Relaxed point defects in B2O3 (P3121)

Each is one defect in a periodic cell, named by the atoms that it adds and removes. Nearby atoms may have rearranged, and its site needn't be the most stable one. Unless it was free, the lattice is the bulk crystal's, which may come from another functional.

One O vacancy (B48O71, charge +2), loosely relaxed in r2SCAN:
119
Lattice="0 -7.5233 -8.3854 0 -7.5233 8.3854 -8.6872 -7.5233 0" pbc="T T T"
B -1.265 -8.096 -7.378
O -4.198 -10.718 -7.327
O -1.564 -9.181 -6.602
O -7.762 -12.854 -6.433
O -5.834 -11.236 -5.658
B -7.255 -13.702 -5.566
O -1.462 -11.277 -5.585
O -7.812 -14.923 -5.429
B -5.292 -12.1 -4.799
O -6.081 -13.381 -4.667
B -3.111 -8.422 -4.729
O -3.77 -9.628 -4.594
O -8.095 -17.074 -4.474
B -7.423 -15.909 -4.54
O -1.676 -5.829 -4.492
O -4.28 -11.868 -3.947
O -8.646 -11.821 -3.889
O -2.086 -8.095 -3.87
B -3.531 -10.693 -3.772
B -7.857 -18.187 -3.676
O -6.345 -15.624 -3.744
B -5.695 -14.446 -3.679
B -7.978 -10.634 -3.739
B -1.415 -6.912 -3.685
O -4.654 -14.288 -2.88
O -6.839 -18.213 -2.765
O -6.957 -10.671 -2.825
O -2.532 -10.721 -2.845
O -4.696 -6.958 -2.77
O -0.35 -6.934 -2.821
B -6.315 -9.85 -2.008
O -4.967 -9.803 -1.977
B -2.025 -9.779 -1.981
B -6.357 -17.311 -1.852
B -8.547 -13.577 -1.898
B -4.177 -13.476 -1.879
B -4.191 -6.015 -1.91
O -7.17 -13.533 -1.781
O -0.674 -9.769 -1.764
O -4.989 -17.273 -1.688
O -2.828 -13.485 -1.698
O -2.828 -6.006 -1.75
O -0.595 -2.232 -1.631
O -2.862 -8.974 -1.222
O -7.194 -16.565 -1.06
O -5.02 -12.765 -1.076
B -4.204 -9.001 -1.147
O -0.654 -5.314 -1.066
O -0.65 -12.786 -1.034
B -8.565 -16.543 -0.924
B -4.166 -16.512 -0.895
B -6.386 -12.791 -0.927
B -2.01 -12.737 -0.881
O -7.028 -9.2 -0.886
B -2.023 -5.282 -0.907
B -8.524 -9.097 -0.733
O -4.903 -8.302 -0.169
O -6.822 -19.4 0.023
O -4.659 -15.577 -0.026
O -6.908 -11.9 -0.037
O -2.511 -11.837 0.016
O -0.394 -8.136 -0.02
O -2.511 -4.404 0.014
O -0.189 -0.61 0.132
B -6.04 -8.918 0.219
B -7.954 -11.937 0.845
B -5.684 -15.606 0.879
B -3.536 -11.91 0.918
B -1.413 -8.166 0.891
B -3.548 -4.399 0.895
B -7.744 -19.355 1.019
O -6.421 -14.459 1.036
O -8.665 -10.76 0.981
O -2.155 -7.016 1.045
O -8.557 -18.27 1.126
O -1.947 -14.444 1.134
O -4.304 -10.78 1.075
O -6.229 -9.462 1.421
O -5.916 -16.689 1.692
O -8.176 -12.986 1.689
O -3.766 -13.002 1.707
O -1.646 -9.249 1.698
O -3.868 -5.48 1.695
B -5.251 -17.866 1.838
B -5.396 -10.52 1.848
B -7.481 -14.162 1.855
B -3.073 -14.169 1.887
B -0.974 -10.427 1.883
B -3.191 -6.681 1.877
B -0.966 -2.892 1.877
O -3.625 -15.072 2.751
O -7.985 -15.026 2.782
O -1.535 -11.316 2.763
O -3.696 -7.513 2.831
O -5.837 -11.258 2.882
B -7.505 -15.887 3.711
B -1.051 -12.147 3.718
B -3.131 -8.378 3.735
B -0.931 -4.624 3.711
B -5.282 -12.143 3.777
O -8.196 -17.078 3.854
O -5.941 -13.342 3.914
O -3.794 -9.564 3.929
O -1.606 -5.804 3.886
O -8.554 -11.821 4.515
O -2.064 -8.047 4.529
O -6.467 -15.59 4.569
O -4.219 -11.815 4.58
B -5.725 -14.43 4.712
B -3.519 -10.635 4.733
B -1.363 -6.879 4.7
O -2.451 -10.653 5.605
O -0.348 -6.909 5.618
B -8.547 -13.548 6.534
B -1.983 -9.775 6.538
O -7.175 -13.553 6.718
O -4.997 -12.78 7.289
O -2.795 -9.023 7.337
B -6.359 -12.746 7.462

One O vacancy (B48O71, charge +1, atomic moments summing to 0.5 μB), loosely relaxed in r2SCAN:
119
Lattice="0 -7.5233 -8.3854 0 -7.5233 8.3854 -8.6872 -7.5233 0" pbc="T T T"
B -1.324 -8.11 -7.457
O -4.196 -10.721 -7.335
O -1.57 -9.184 -6.634
O -7.796 -12.864 -6.462
B -7.228 -13.779 -5.691
O -5.834 -11.278 -5.688
O -1.495 -11.278 -5.601
O -7.837 -14.959 -5.453
B -5.302 -12.139 -4.817
O -6.061 -13.435 -4.734
B -3.134 -8.418 -4.703
B -7.423 -15.948 -4.593
O -3.802 -9.62 -4.561
O -8.115 -17.105 -4.496
O -1.647 -5.833 -4.482
O -4.306 -11.875 -3.951
O -2.093 -8.098 -3.865
O -6.347 -15.644 -3.792
O -8.616 -11.833 -3.849
B -7.885 -18.214 -3.702
B -5.694 -14.467 -3.722
B -7.921 -10.651 -3.683
B -3.574 -10.693 -3.746
B -1.404 -6.924 -3.682
O -4.674 -14.306 -2.892
O -6.869 -18.241 -2.792
O -6.876 -10.688 -2.807
O -2.59 -10.734 -2.809
O -0.346 -6.958 -2.811
O -4.695 -6.95 -2.807
B -6.389 -17.34 -1.881
B -8.542 -13.576 -1.907
B -4.193 -13.493 -1.891
B -6.393 -9.782 -1.903
B -2.073 -9.825 -1.915
B -4.2 -6.043 -1.915
O -7.171 -13.524 -1.775
O -0.707 -9.805 -1.755
O -5.026 -17.302 -1.714
O -2.841 -13.512 -1.714
O -5.029 -9.766 -1.747
O -2.835 -6.028 -1.744
O -0.674 -2.249 -1.73
O -7.219 -16.587 -1.094
O -5.019 -12.777 -1.081
O -0.661 -12.81 -1.055
O -7.195 -9.027 -1.099
O -2.86 -9.048 -1.103
O -0.662 -5.313 -1.088
B -8.587 -16.569 -0.94
B -4.206 -16.532 -0.929
B -6.387 -12.769 -0.931
B -2.02 -12.775 -0.89
B -8.555 -9.008 -0.919
B -4.218 -9.02 -0.946
B -2.025 -5.284 -0.925
O -4.701 -15.602 -0.055
O -6.831 -19.412 -0.001
O -6.889 -11.893 -0.02
O -2.516 -11.876 0.01
O -0.388 -8.155 -0.029
O -4.707 -8.119 -0.015
O -2.51 -4.396 -0.01
O -0.345 -0.588 -0.013
B -5.707 -15.629 0.867
B -7.9 -11.911 0.899
B -3.533 -11.909 0.92
B -1.381 -8.169 0.904
B -3.523 -4.39 0.893
B -7.75 -19.37 0.997
O -6.426 -14.478 1.046
B -5.628 -8.177 0.96
O -8.549 -18.272 1.118
O -2.021 -14.46 1.108
O -8.587 -10.735 1.072
O -4.241 -10.741 1.089
O -2.086 -6.998 1.076
O -5.931 -16.719 1.674
O -8.15 -12.984 1.716
O -3.784 -12.99 1.724
O -5.949 -9.225 1.744
O -1.613 -9.243 1.725
O -3.809 -5.462 1.714
B -5.262 -17.893 1.823
B -7.479 -14.173 1.872
B -3.109 -14.174 1.892
B -5.295 -10.439 1.902
B -0.942 -10.426 1.906
B -3.133 -6.66 1.886
B -0.947 -2.877 1.888
O -8 -15.06 2.772
O -3.652 -15.068 2.773
O -5.84 -11.299 2.802
O -1.493 -11.31 2.794
O -3.674 -7.518 2.805
B -7.49 -15.921 3.698
B -5.304 -12.176 3.705
B -1.007 -12.152 3.746
B -3.123 -8.402 3.701
B -0.962 -4.636 3.682
O -8.165 -17.112 3.872
O -5.964 -13.367 3.866
O -3.795 -9.589 3.872
O -1.627 -5.826 3.856
O -6.428 -15.611 4.507
O -8.59 -11.845 4.493
O -4.246 -11.845 4.512
O -2.068 -8.073 4.505
B -5.719 -14.446 4.673
B -3.548 -10.674 4.678
B -1.369 -6.899 4.673
O -2.523 -10.7 5.579
O -0.353 -6.915 5.583
B -8.551 -13.559 6.507
B -2.035 -9.798 6.486
O -7.183 -13.532 6.663
O -5.003 -12.802 7.281
O -2.847 -9.036 7.285
B -6.366 -12.768 7.444

One B vacancy (B47O72, charge -3), loosely relaxed in r2SCAN:
119
Lattice="0 -7.5233 -8.3854 0 -7.5233 8.3854 -8.6872 -7.5233 0" pbc="T T T"
B -1.283 -8.078 -7.409
O -4.318 -10.725 -7.343
O -1.57 -9.214 -6.653
O -5.825 -11.236 -5.54
O -8.499 -15.013 -4.993
O -1.625 -5.934 -4.939
B -5.296 -12.152 -4.674
B -3.029 -8.391 -4.671
O -8.034 -17.228 -4.499
B -7.634 -15.9 -4.506
O -5.96 -13.325 -4.494
O -3.773 -9.571 -4.514
B -0.96 -7.094 -4.184
O -8.614 -11.868 -4.065
O -1.897 -8.206 -3.976
O -6.436 -15.592 -3.895
O -4.195 -11.847 -3.911
B -7.924 -10.743 -3.819
B -3.495 -10.673 -3.765
B -7.801 -18.281 -3.685
B -5.746 -14.425 -3.722
O -6.919 -10.753 -2.854
O -2.44 -10.74 -2.888
O -0.496 -6.77 -2.863
O -4.71 -14.485 -2.811
O -6.843 -18.301 -2.719
O -4.789 -6.841 -2.717
B -8.65 -13.491 -1.968
B -6.409 -9.865 -1.953
B -1.988 -9.812 -1.992
B -4.237 -13.6 -1.884
B -6.372 -17.429 -1.791
O -7.262 -13.517 -1.76
O -5.033 -9.837 -1.813
O -2.882 -13.591 -1.678
O -0.64 -9.794 -1.742
B -4.294 -6.051 -1.701
O -2.913 -5.974 -1.677
O -0.683 -2.26 -1.721
O -5.009 -17.367 -1.642
O -2.837 -9.069 -1.23
O -5.068 -12.828 -1.119
O -7.188 -9.119 -1.11
O -0.718 -5.212 -1.082
O -7.179 -16.643 -1.005
O -0.715 -12.855 -1.033
B -6.431 -12.788 -0.967
B -4.198 -9.069 -1.032
B -8.55 -16.584 -0.882
B -4.203 -16.568 -0.877
B -2.065 -12.828 -0.865
B -8.549 -9.042 -0.91
B -2.083 -5.214 -0.925
O -5.051 -5.475 -0.746
O -4.621 -8.189 -0.108
O -0.375 -8.069 -0.074
O -4.689 -15.641 -0.001
O -6.885 -11.887 -0.042
O -2.569 -11.889 -0.015
O -2.571 -4.302 -0.015
O -0.331 -0.623 -0.01
O -6.966 -19.623 0.277
B -5.734 -8.064 0.716
O -6.409 -6.915 0.718
B -1.393 -8.051 0.836
B -7.882 -11.904 0.883
B -3.62 -4.373 0.857
O -8.63 -18.095 0.977
B -5.656 -15.63 0.951
B -3.462 -11.86 1.027
O -2.067 -6.868 1.026
B -8.013 -19.379 1.099
O -6.361 -14.458 1.1
O -8.569 -10.737 1.067
O -4.23 -10.702 1.066
O -1.925 -14.435 1.186
O -5.963 -9.126 1.618
O -1.693 -9.103 1.641
O -8.119 -12.98 1.701
O -3.793 -5.41 1.745
O -5.935 -16.69 1.773
B -5.301 -10.313 1.832
B -1.02 -10.302 1.788
B -5.326 -17.919 1.906
B -7.436 -14.156 1.893
B -3.117 -6.59 1.872
B -0.922 -2.874 1.9
O -3.556 -12.834 1.956
O -8.462 -20.188 2.067
B -2.68 -13.94 2.329
O -5.819 -11.214 2.75
O -1.526 -11.158 2.694
O -7.983 -15.026 2.786
O -3.606 -7.472 2.786
O -1.428 -3.763 2.814
O -3.535 -14.961 2.894
B -0.682 -12.284 3.108
B -5.255 -12.111 3.629
B -7.44 -15.916 3.687
B -3.085 -8.363 3.677
B -0.898 -4.648 3.71
O -8.099 -17.102 3.827
O -5.919 -13.311 3.812
O -3.756 -9.547 3.832
O -1.584 -5.826 3.882
O -6.392 -15.554 4.49
O -8.498 -11.923 4.497
O -4.227 -11.784 4.468
O -2.033 -8.063 4.503
B -3.496 -10.643 4.623
B -5.703 -14.366 4.679
B -1.327 -6.898 4.703
O -2.527 -10.658 5.572
O -0.337 -6.942 5.625
B -2.04 -9.791 6.495
B -8.53 -13.654 6.644
O -7.23 -13.739 6.926
O -2.849 -9.038 7.307
B -6.441 -13.334 8.107

One B vacancy (B47O72, charge -2, atomic moments summing to 0.9 μB), loosely relaxed in r2SCAN:
119
Lattice="0 -7.5233 -8.3854 0 -7.5233 8.3854 -8.6872 -7.5233 0" pbc="T T T"
B -1.285 -8.082 -7.426
O -4.303 -10.719 -7.334
O -1.564 -9.205 -6.653
O -1.429 -11.28 -5.574
O -5.83 -11.229 -5.55
O -8.52 -15.023 -5.009
O -1.623 -5.926 -4.924
B -5.295 -12.14 -4.682
B -3.033 -8.397 -4.692
O -8.047 -17.212 -4.492
B -7.625 -15.908 -4.489
O -5.965 -13.313 -4.503
O -3.759 -9.57 -4.518
B -0.986 -7.069 -4.173
O -8.604 -11.871 -4.069
O -1.885 -8.19 -3.993
O -6.448 -15.567 -3.895
O -4.197 -11.841 -3.915
B -7.916 -10.732 -3.822
B -3.49 -10.675 -3.761
B -7.804 -18.281 -3.682
B -5.741 -14.403 -3.724
O -6.92 -10.75 -2.859
O -2.438 -10.742 -2.884
O -0.466 -6.765 -2.88
O -4.71 -14.473 -2.817
O -6.841 -18.29 -2.725
O -4.788 -6.857 -2.715
B -8.635 -13.477 -1.959
B -6.405 -9.86 -1.959
B -1.989 -9.829 -1.973
B -4.234 -13.59 -1.886
B -6.365 -17.417 -1.799
O -7.256 -13.506 -1.769
O -5.03 -9.841 -1.819
O -2.88 -13.581 -1.682
O -0.637 -9.797 -1.74
B -4.294 -6.071 -1.698
O -2.913 -5.984 -1.677
O -0.679 -2.268 -1.727
O -5.005 -17.36 -1.647
O -2.835 -9.081 -1.216
O -5.064 -12.822 -1.118
O -7.185 -9.112 -1.12
O -0.72 -5.223 -1.085
O -7.177 -16.633 -1.014
B -6.424 -12.779 -0.964
O -0.716 -12.848 -1.024
B -4.199 -9.082 -1.026
B -8.547 -16.572 -0.895
B -4.196 -16.563 -0.879
B -2.07 -12.817 -0.869
B -8.547 -9.044 -0.922
B -2.088 -5.221 -0.92
O -5.054 -5.509 -0.735
B -6.423 -5.855 -0.272
O -4.626 -8.208 -0.098
O -0.375 -8.067 -0.08
O -4.684 -15.634 -0.005
O -6.887 -11.884 -0.043
O -2.571 -11.88 -0.016
O -2.568 -4.308 -0.011
O -0.336 -0.62 -0.025
O -6.967 -19.659 0.296
B -5.735 -8.09 0.724
O -6.419 -6.939 0.721
B -1.391 -8.051 0.833
B -5.654 -15.62 0.944
B -7.882 -11.901 0.883
B -3.604 -4.368 0.876
O -8.615 -18.112 0.986
B -3.471 -11.857 1.02
O -2.069 -6.874 1.026
B -8.02 -19.385 1.096
O -6.363 -14.451 1.091
O -8.572 -10.733 1.059
O -4.243 -10.708 1.07
O -1.913 -14.429 1.187
O -5.974 -9.135 1.634
O -1.68 -9.11 1.639
O -8.119 -12.974 1.704
O -5.926 -16.68 1.772
B -5.31 -10.324 1.845
B -1.011 -10.3 1.787
O -3.785 -5.406 1.758
B -5.314 -17.903 1.908
B -7.436 -14.151 1.889
O -3.556 -12.835 1.949
B -3.114 -6.592 1.879
B -0.924 -2.876 1.891
O -8.498 -20.217 2.057
B -2.694 -13.937 2.305
O -1.52 -11.168 2.686
O -7.982 -15.026 2.78
O -5.829 -11.217 2.766
O -3.607 -7.476 2.788
O -3.531 -14.965 2.878
B -0.7 -12.272 3.147
B -5.265 -12.115 3.645
B -7.442 -15.916 3.679
B -3.089 -8.364 3.686
B -0.898 -4.648 3.703
O -8.105 -17.105 3.816
O -5.922 -13.319 3.82
O -3.761 -9.548 3.842
O -1.581 -5.826 3.877
O -6.398 -15.562 4.491
O -8.499 -11.917 4.493
O -4.233 -11.788 4.478
O -2.034 -8.062 4.508
B -3.507 -10.644 4.636
B -5.708 -14.376 4.682
B -1.329 -6.897 4.701
O -2.527 -10.664 5.575
O -0.337 -6.934 5.628
B -2.038 -9.794 6.494
B -8.544 -13.651 6.646
O -7.233 -13.726 6.932
O -2.842 -9.038 7.308

One interstitial O atom (B48O73, charge -2), loosely relaxed in r2SCAN:
121
Lattice="0 -7.5233 -8.3854 0 -7.5233 8.3854 -8.6872 -7.5233 0" pbc="T T T"
B -1.373 -8.214 -7.51
O -4.177 -10.635 -7.282
B -7.596 -14.209 -6.69
O -1.582 -9.245 -6.627
B -5.258 -10.379 -6.485
O -7.975 -15.02 -5.638
O -5.755 -11.263 -5.588
O -1.375 -11.275 -5.505
B -7.391 -15.901 -4.781
B -5.114 -12.209 -4.798
B -3.101 -8.413 -4.696
O -8.071 -17.095 -4.574
O -5.821 -13.371 -4.6
O -1.636 -5.849 -4.576
O -3.751 -9.601 -4.51
O -6.346 -15.594 -3.954
O -8.587 -11.875 -4.01
O -2.044 -8.079 -3.891
B -5.606 -14.447 -3.8
O -4.179 -11.848 -3.844
B -7.866 -10.73 -3.813
B -7.835 -18.127 -3.705
B -3.496 -10.687 -3.695
B -1.365 -6.898 -3.734
O -6.897 -10.822 -2.878
O -4.69 -6.831 -2.851
O -4.701 -14.477 -2.766
O -2.441 -10.708 -2.82
O -0.374 -6.888 -2.802
O -6.873 -18.095 -2.75
B -6.399 -9.915 -1.988
B -4.206 -13.572 -1.885
O -5.026 -9.94 -1.907
B -2.039 -9.804 -1.881
B -6.417 -17.259 -1.788
B -8.58 -13.573 -1.839
B -4.223 -6.06 -1.818
O -7.214 -13.557 -1.691
O -2.839 -13.553 -1.706
O -0.685 -9.743 -1.655
O -0.708 -2.406 -1.708
O -5.057 -17.292 -1.605
O -2.859 -6.058 -1.646
O -7.224 -9.164 -1.199
O -5.022 -12.822 -1.075
O -0.66 -12.8 -1.071
B -4.31 -9.07 -1.102
O -2.919 -9.077 -1.148
O -7.232 -16.505 -0.978
B -8.566 -9.131 -0.964
O -5.004 -5.296 -0.997
O -0.695 -5.341 -0.99
B -6.385 -12.802 -0.907
B -2.024 -12.791 -0.911
B -4.204 -16.563 -0.831
B -8.61 -16.487 -0.823
B -2.067 -5.333 -0.79
O -4.964 -8.166 -0.424
O -0.415 -0.709 -0.081
O -4.662 -15.616 0.048
O -6.86 -11.896 -0.004
O -2.513 -11.892 -0.009
O -6.868 -19.378 0.058
O -0.449 -8.063 0.052
O -2.53 -4.402 0.087
O -6.832 -7.081 0.678
B -5.533 -7.832 0.848
B -7.93 -19.403 0.917
B -5.706 -15.651 0.931
B -7.856 -11.904 0.926
B -3.542 -11.902 0.899
B -1.538 -8.083 0.934
O -2.068 -14.552 1.038
O -8.62 -18.217 1.079
O -6.412 -14.486 1.082
O -8.538 -10.731 1.104
O -4.217 -10.73 1.054
O -2.3 -6.996 1.085
B -3.44 -4.298 1.114
O -4.747 -6.851 1.392
O -8.243 -20.489 1.686
O -5.968 -16.728 1.731
O -8.126 -12.98 1.73
O -3.779 -13.008 1.688
O -1.699 -9.212 1.729
O -5.809 -9.064 1.699
B -5.265 -10.274 1.848
B -7.478 -14.175 1.889
B -3.115 -14.202 1.855
B -1.02 -10.383 1.862
B -3.509 -6.666 1.94
B -0.884 -2.896 1.95
O -3.536 -5.154 2.141
O -1.551 -11.292 2.746
O -5.837 -11.199 2.738
O -8.001 -15.051 2.79
O -3.64 -15.068 2.777
O -3.482 -7.333 3.203
B -0.977 -12.185 3.603
B -5.318 -12.093 3.626
B -7.435 -15.922 3.677
O -8.084 -17.125 3.826
O -5.977 -13.301 3.794
B -0.865 -4.649 3.779
B -3.015 -8.346 3.886
O -3.711 -9.547 3.95
O -1.48 -5.847 3.983
O -4.259 -11.812 4.443
O -6.375 -15.561 4.468
B -5.706 -14.36 4.632
O -8.488 -11.805 4.564
B -3.538 -10.673 4.684
O -1.895 -8.154 4.674
B -1.247 -6.944 4.767
O -2.585 -10.785 5.652
O -0.228 -6.964 5.67
B -8.486 -13.535 6.535
B -2.067 -9.894 6.541
O -7.141 -13.429 6.645
O -2.849 -9.104 7.352
B -6.358 -12.793 7.571

One interstitial O atom (B48O73, charge -1, atomic moments summing to 0.9 μB), loosely relaxed in r2SCAN:
121
Lattice="0 -7.5233 -8.3854 0 -7.5233 8.3854 -8.6872 -7.5233 0" pbc="T T T"
B -1.342 -8.181 -7.478
O -4.227 -10.707 -7.303
O -1.605 -9.239 -6.641
B -7.432 -14.142 -6.526
B -5.284 -10.404 -6.493
O -7.976 -15.025 -5.62
O -5.813 -11.27 -5.579
O -1.46 -11.306 -5.543
B -7.435 -15.897 -4.725
B -5.253 -12.163 -4.703
B -3.109 -8.409 -4.71
O -1.657 -5.844 -4.564
O -8.11 -17.084 -4.538
O -5.936 -13.334 -4.502
O -3.768 -9.597 -4.534
O -8.628 -11.854 -3.97
O -6.372 -15.59 -3.916
O -4.186 -11.849 -3.9
O -2.056 -8.081 -3.894
B -7.904 -10.71 -3.782
B -7.853 -18.143 -3.711
B -5.676 -14.423 -3.717
B -3.511 -10.673 -3.718
B -1.374 -6.901 -3.736
O -6.902 -10.8 -2.872
O -4.67 -6.842 -2.859
O -6.864 -18.147 -2.776
O -2.495 -10.683 -2.8
O -0.363 -6.899 -2.821
O -4.715 -14.463 -2.742
B -6.416 -9.883 -1.989
B -8.563 -13.558 -1.883
B -4.208 -13.561 -1.858
O -5.04 -9.885 -1.904
B -2.075 -9.765 -1.878
B -4.201 -6.024 -1.87
B -6.4 -17.284 -1.835
O -5.04 -17.286 -1.653
O -7.199 -13.551 -1.711
O -2.841 -13.542 -1.689
O -2.839 -6.034 -1.685
O -0.715 -2.335 -1.704
O -0.722 -9.726 -1.648
O -7.225 -9.128 -1.197
O -2.953 -9.001 -1.154
O -5.023 -12.797 -1.063
B -4.329 -9.003 -1.13
O -0.675 -5.292 -1.058
O -7.218 -16.53 -1.035
O -0.657 -12.793 -1.05
B -8.585 -16.497 -0.851
B -4.21 -16.545 -0.861
B -6.39 -12.79 -0.907
B -2.022 -12.774 -0.896
B -8.563 -9.089 -0.942
B -2.04 -5.272 -0.869
O -5.045 -8.062 -0.473
O -6.829 -19.35 0.04
O -4.676 -15.623 0.035
O -6.884 -11.894 -0.007
O -2.516 -11.866 -0.008
O -0.366 -8.064 0.048
O -2.523 -4.371 0.029
O -0.339 -0.662 -0.019
B -7.875 -19.39 0.926
B -5.701 -15.654 0.936
B -7.89 -11.915 0.917
B -3.551 -11.901 0.889
B -5.505 -8.021 0.92
B -3.558 -4.395 0.938
O -4.266 -10.748 1.036
B -1.368 -8.06 0.998
O -8.591 -18.226 1.089
O -6.403 -14.487 1.098
O -2.039 -14.522 1.063
O -8.601 -10.758 1.08
O -6.379 -6.882 1.071
O -2.02 -6.905 1.243
O -4.15 -7.846 1.383
O -6.012 -9.221 1.558
O -8.141 -20.479 1.707
O -5.959 -16.735 1.735
O -8.125 -12.983 1.737
O -3.778 -13.001 1.683
O -1.625 -9.19 1.748
O -3.854 -5.434 1.732
B -5.363 -10.381 1.787
B -7.468 -14.169 1.902
B -3.107 -14.188 1.859
B -0.988 -10.386 1.873
B -3.319 -6.764 1.863
B -0.951 -2.917 1.914
O -5.882 -11.256 2.724
O -1.546 -11.297 2.736
O -3.644 -15.062 2.767
O -8 -15.046 2.801
O -3.533 -7.197 3.248
B -1.005 -12.175 3.627
B -5.329 -12.107 3.632
B -7.45 -15.917 3.694
O -5.976 -13.314 3.82
B -0.909 -4.638 3.761
O -8.118 -17.109 3.852
O -3.77 -9.47 3.931
B -3.076 -8.282 3.914
O -1.533 -5.823 4.011
O -4.268 -11.764 4.423
O -6.379 -15.574 4.483
O -8.52 -11.803 4.528
B -5.699 -14.381 4.635
B -3.564 -10.611 4.66
O -1.959 -8.104 4.691
B -1.279 -6.908 4.795
O -2.582 -10.712 5.602
O -0.241 -6.947 5.677
B -2.07 -9.834 6.515
B -8.491 -13.559 6.585
O -7.142 -13.521 6.764
O -4.978 -12.77 7.334
O -2.853 -9.065 7.338
B -6.33 -12.761 7.556

One interstitial B atom (B49O72, charge +3), loosely relaxed in r2SCAN:
121
Lattice="0 -7.5233 -8.3854 0 -7.5233 8.3854 -8.6872 -7.5233 0" pbc="T T T"
O -4.368 -11.075 -7.674
B -1.37 -8.125 -7.481
O -1.651 -9.215 -6.687
B -7.437 -14.102 -6.567
O -7.856 -15.04 -5.721
O -1.514 -11.286 -5.636
B -5.166 -9.951 -5.533
O -5.754 -11.154 -5.362
B -7.396 -15.922 -4.764
B -3.168 -8.336 -4.82
O -3.948 -9.635 -4.697
O -8.108 -17.087 -4.616
O -1.612 -5.853 -4.586
O -5.926 -13.356 -4.515
B -5.284 -12.169 -4.548
O -2.158 -8.098 -3.964
O -6.369 -15.621 -3.923
O -8.608 -11.835 -3.872
B -7.898 -18.175 -3.813
O -4.198 -11.888 -3.767
B -1.383 -6.938 -3.786
B -5.675 -14.459 -3.706
B -7.934 -10.652 -3.676
B -3.554 -10.709 -3.718
O -6.865 -18.214 -2.88
O -2.498 -10.551 -2.939
O -0.358 -7.006 -2.892
O -4.671 -14.504 -2.789
O -6.886 -10.698 -2.8
O -4.773 -6.802 -2.776
B -8.508 -13.622 -2.002
B -6.531 -17.454 -1.852
B -4.188 -13.612 -1.865
B -6.393 -9.826 -1.88
B -2.024 -9.74 -1.946
B -4.18 -6.006 -1.879
O -7.15 -13.597 -1.822
O -5.012 -9.77 -1.794
O -0.674 -9.753 -1.762
O -2.824 -13.567 -1.696
O -2.846 -5.978 -1.733
O -0.703 -2.285 -1.684
O -5.219 -17.801 -1.246
O -0.61 -5.349 -1.177
O -7.214 -16.577 -1.111
O -5.015 -12.868 -1.064
O -2.841 -9.004 -1.144
B -8.585 -16.499 -0.951
B -6.387 -12.836 -0.958
O -0.662 -12.804 -1.033
O -7.191 -9.103 -1.029
B -4.196 -9.003 -1.011
B -2.032 -12.768 -0.908
B -8.562 -9.068 -0.876
O -5.053 -5.313 -0.915
B -1.935 -5.315 -0.93
B -4.239 -16.755 -0.693
B -5.248 -18.951 -0.287
O -4.702 -8.039 -0.165
O -6.907 -11.934 -0.072
O -2.535 -11.812 -0.071
O -0.354 -8.097 -0.034
O -0.361 -0.6 -0.01
O -6.66 -19.44 0.119
O -4.76 -15.787 0.065
O -2.343 -4.482 0.066
B -5.691 -8.107 0.738
B -3.541 -11.825 0.849
O -6.423 -6.827 0.807
B -7.892 -11.909 0.87
B -1.327 -8.136 0.923
B -3.392 -4.532 0.914
O -8.584 -10.721 1.041
O -4.254 -10.657 1.004
B -7.74 -19.293 1.064
B -5.658 -15.617 1.091
O -6.415 -14.498 1.117
O -2.044 -14.457 1.063
O -2.013 -6.976 1.129
O -8.391 -18.135 1.18
O -5.936 -9.093 1.628
O -8.14 -12.959 1.72
O -3.769 -12.901 1.682
O -1.569 -9.225 1.713
O -8.048 -20.414 1.759
B -3.109 -14.083 1.832
B -5.293 -10.325 1.827
O -3.678 -5.467 1.838
B -7.488 -14.144 1.916
B -0.875 -10.372 1.917
B -0.956 -2.888 1.853
B -3.024 -6.675 1.994
O -5.737 -16.572 2.076
O -3.703 -15 2.694
O -1.432 -11.309 2.731
O -8.04 -15.025 2.807
O -5.821 -11.183 2.752
O -3.618 -7.55 2.839
B -5.321 -12.097 3.644
B -0.948 -12.17 3.672
B -0.964 -4.643 3.652
B -7.552 -15.855 3.769
O -6.014 -13.281 3.824
B -3.101 -8.407 3.762
O -8.182 -17.071 3.926
O -3.766 -9.601 3.891
O -1.621 -5.834 3.859
O -8.59 -11.813 4.443
O -4.258 -11.842 4.477
O -6.476 -15.512 4.566
B -3.507 -10.707 4.635
O -2.06 -8.073 4.584
B -5.789 -14.326 4.679
B -1.368 -6.89 4.707
O -2.51 -10.765 5.569
O -0.324 -6.901 5.593
B -2.051 -9.884 6.5
B -8.571 -13.637 6.602
O -7.23 -13.743 6.923
O -2.959 -9.218 7.314
B -6.429 -13.308 7.913
